Relaxed point defects in Ti5N6 (C2/m)

Each is one defect in a periodic cell, named by the atoms that it adds and removes. Nearby atoms may have rearranged, and its site needn't be the most stable one. Unless it was free, the lattice is the bulk crystal's, which may come from another functional.

One interstitial H atom (HN24Ti20), relaxed in r2SCAN with the lattice free:
45
Lattice="8.5949 0.0145 -9.6836 -12.8969 4.4283 14.5146 18.8957 0.0039 -9.69" pbc="T T T"
N 25.689 0.033 -18.134
N 22.388 0.035 -15.769
N 18.819 0.024 -13.302
N 21.496 1.563 -13.295
Ti 19.726 1.432 -12.116
N 15.513 0.037 -10.919
N 17.988 1.56 -10.945
Ti 16.384 1.516 -9.741
H 14.176 0.762 -9.092
N 14.58 1.494 -8.5
N 17.187 2.928 -8.455
N 11.962 0.026 -8.446
Ti 10.281 0.031 -7.303
Ti 15.455 3.042 -7.293
Ti 12.78 1.448 -7.198
N 8.636 0.028 -6.083
N 11.106 1.567 -6.095
N 13.686 2.919 -6.112
Ti 14.582 1.506 -4.866
Ti 9.43 1.511 -4.849
Ti 12.012 2.982 -4.824
N 5.077 0.018 -3.604
N 7.747 1.559 -3.606
N 10.331 2.935 -3.592
Ti 3.417 0.033 -2.43
Ti 6.009 1.452 -2.443
Ti 8.567 3.048 -2.438
Ti 11.194 4.38 -2.351
N 4.241 1.559 -1.253
N 6.819 2.923 -1.262
Ti 5.104 3.047 -0.057
Ti 2.546 1.51 -0.007
Ti -0.021 2.966 0.027
N 0.872 1.551 1.239
N 3.45 2.915 1.246
Ti -0.876 1.427 2.414
Ti 1.674 3.052 2.425
Ti 4.261 4.434 2.397
N -2.641 1.547 3.577
N -0.061 2.929 3.586
Ti -1.734 2.964 4.819
N -3.422 2.92 6.073
Ti -5.144 3.016 7.241
N -6.92 2.916 8.439
N -11.147 4.427 13.258
